Relaxed structures: In0.1875Ga0.8125N/Al0.375Ga0.625N on GaN(0001)

Each layer is strained to the substrate's lattice, and an alloy is one quasirandom cell.

A superlattice of the two layers (Al8Ga34In6N48), relaxed in r2SCAN:
96
Lattice="6.364 0 0 -3.182 5.5114 0 0 0 31.3104" pbc="T T T"
N 1.575 0.82 0.566
N 4.788 0.82 0.568
N -0.001 3.763 0.57
N 3.182 3.779 0.673
Ga -1.567 4.604 1.307
Ga 1.566 4.604 1.307
In 0 1.847 1.418
In 3.181 1.817 1.383
N -1.491 4.656 3.28
N 1.49 4.655 3.28
N 3.181 1.734 3.492
N 0 1.836 3.551
Ga 1.6 0.892 4.111
Ga 4.763 0.892 4.111
Ga -0.001 3.709 4.056
In 3.182 3.719 4.079
N -0.001 3.684 6.025
N 1.592 0.898 6.069
N 4.771 0.898 6.069
N 3.181 3.673 6.192
Ga -0.001 1.84 6.68
Ga 3.182 1.819 6.729
Ga -1.577 4.584 6.738
Ga 1.576 4.584 6.738
N 0 1.846 8.642
N 3.182 1.837 8.682
N -1.584 4.58 8.67
N 1.583 4.58 8.67
Ga 1.584 0.906 9.277
Ga 4.779 0.906 9.278
Ga 0 3.677 9.318
Ga 3.182 3.685 9.316
N 1.578 0.818 11.185
N 4.786 0.818 11.185
N 0 3.763 11.259
N 3.182 3.775 11.284
Ga -1.577 4.608 11.944
Ga 1.577 4.607 11.944
In 3.182 1.816 12.013
In 0 1.832 12.05
N -1.492 4.662 13.918
N 1.493 4.662 13.919
N 3.182 1.734 14.128
N 0.001 1.838 14.178
Ga 4.769 0.897 14.75
Ga 0 3.71 14.689
In 3.183 3.721 14.713
Ga 1.596 0.897 14.752
N 1.555 0.921 16.711
N 4.81 0.921 16.707
N 0 3.646 16.662
N 3.183 3.682 16.824
Al -0.001 1.844 17.299
Ga 3.184 1.818 17.332
Ga -1.57 4.591 17.367
Ga 1.57 4.593 17.361
N -0.002 1.887 19.205
N 3.184 1.83 19.267
N -1.547 4.572 19.305
N 1.546 4.575 19.295
Ga 1.581 0.927 19.873
Ga 4.783 0.923 19.882
Al 0.003 3.666 19.894
Ga 3.178 3.674 19.884
N 1.589 0.924 21.804
N 4.776 0.882 21.824
N 0.037 3.689 21.784
N 3.147 3.692 21.83
Ga -0.001 1.84 22.433
Ga 3.184 1.836 22.441
Ga -1.587 4.592 22.423
Al 1.588 4.593 22.421
N 1.623 4.617 24.309
N 0.001 1.798 24.366
N 3.182 1.834 24.392
N -1.621 4.617 24.365
Al 4.776 0.914 24.941
Ga 0.007 3.677 24.939
Al 3.177 3.679 24.921
Al 1.59 0.921 24.951
N 1.554 0.94 26.833
N 4.81 0.937 26.827
N 3.179 3.679 26.794
N 0.002 3.637 26.866
Ga 3.183 1.845 27.447
Al -0.001 1.839 27.456
Ga -1.596 4.591 27.452
Ga 1.595 4.592 27.458
N -0.001 1.887 29.346
N 3.182 1.852 29.391
N -1.561 4.566 29.388
N 1.561 4.567 29.392
Ga 1.579 0.912 29.972
Ga 4.784 0.912 29.975
Al -0.001 3.68 29.991
Ga 3.182 3.694 30.031

A superlattice of the two layers (Al8Ga36In4N48), relaxed in r2SCAN:
96
Lattice="6.364 0 0 -3.182 5.5114 0 0 0 31.3104" pbc="T T T"
N 1.491 4.647 0.619
N 3.181 1.73 0.689
N 0 1.839 0.746
N -1.495 4.646 0.681
Ga 1.598 0.915 1.385
Ga 4.765 0.906 1.373
Ga 0.007 3.687 1.374
In 3.171 3.684 1.403
N 0.004 3.675 3.344
N 1.595 0.914 3.36
N 4.771 0.91 3.353
N 3.182 3.672 3.515
Ga 0 1.838 4.002
Ga -1.572 4.594 4.04
Ga 1.576 4.594 4.046
Ga 3.185 1.82 4.051
N 0 1.844 5.97
N 3.184 1.836 6.009
N -1.581 4.585 5.984
N 1.583 4.586 5.988
Ga 1.585 0.906 6.612
Ga 4.781 0.907 6.615
Ga 0 3.679 6.645
Ga 3.183 3.688 6.637
N 1.579 0.818 8.527
N 4.786 0.818 8.53
N 0 3.76 8.597
N 3.183 3.777 8.614
Ga -1.578 4.606 9.288
Ga 1.578 4.605 9.288
In 0.001 1.83 9.405
In 3.182 1.821 9.359
N -1.497 4.657 11.274
N 1.497 4.656 11.274
N 3.182 1.737 11.482
N 0.001 1.836 11.545
Ga 0 3.712 12.049
Ga 1.599 0.893 12.113
Ga 4.765 0.893 12.11
In 3.182 3.719 12.097
N -0.001 3.687 14.032
N 1.59 0.898 14.081
N 4.774 0.898 14.076
N 3.182 3.679 14.221
Ga -0.001 1.843 14.701
Ga 3.183 1.816 14.737
Ga -1.57 4.589 14.77
Ga 1.57 4.59 14.765
N 3.184 1.826 16.684
N -0.003 1.882 16.679
N -1.547 4.569 16.721
N 1.545 4.571 16.712
Ga 1.587 0.919 17.312
Ga 4.776 0.915 17.322
Al 0.003 3.669 17.333
Ga 3.178 3.67 17.314
N 0.037 3.69 19.231
N 1.592 0.92 19.253
N 4.773 0.879 19.273
N 3.147 3.69 19.272
Ga -0.001 1.839 19.884
Ga 3.183 1.836 19.899
Ga -1.588 4.589 19.879
Al 1.589 4.59 19.877
N 0.001 1.798 21.829
N -1.622 4.615 21.831
N 1.623 4.615 21.775
N 3.182 1.835 21.86
Al 1.588 0.92 22.422
Al 4.776 0.914 22.41
Ga 0.006 3.676 22.416
Al 3.177 3.68 22.399
N 1.553 0.939 24.313
N 4.81 0.937 24.303
N 3.179 3.682 24.284
N 0.001 3.639 24.356
Al -0.002 1.836 24.941
Ga 3.183 1.842 24.931
Ga -1.596 4.595 24.954
Ga 1.594 4.598 24.955
N -0.004 1.881 26.837
N 3.184 1.844 26.878
N -1.561 4.574 26.907
N 1.558 4.577 26.902
Ga 1.579 0.928 27.492
Ga 4.783 0.926 27.504
Al 0.001 3.668 27.495
Ga 3.178 3.68 27.532
N 1.581 0.928 29.433
N 0.036 3.685 29.393
N 4.783 0.888 29.453
N 3.147 3.696 29.491
Ga -0.001 1.848 30.086
Ga 3.183 1.821 30.07
Ga -1.568 4.6 30.059
Al 1.568 4.601 30.052
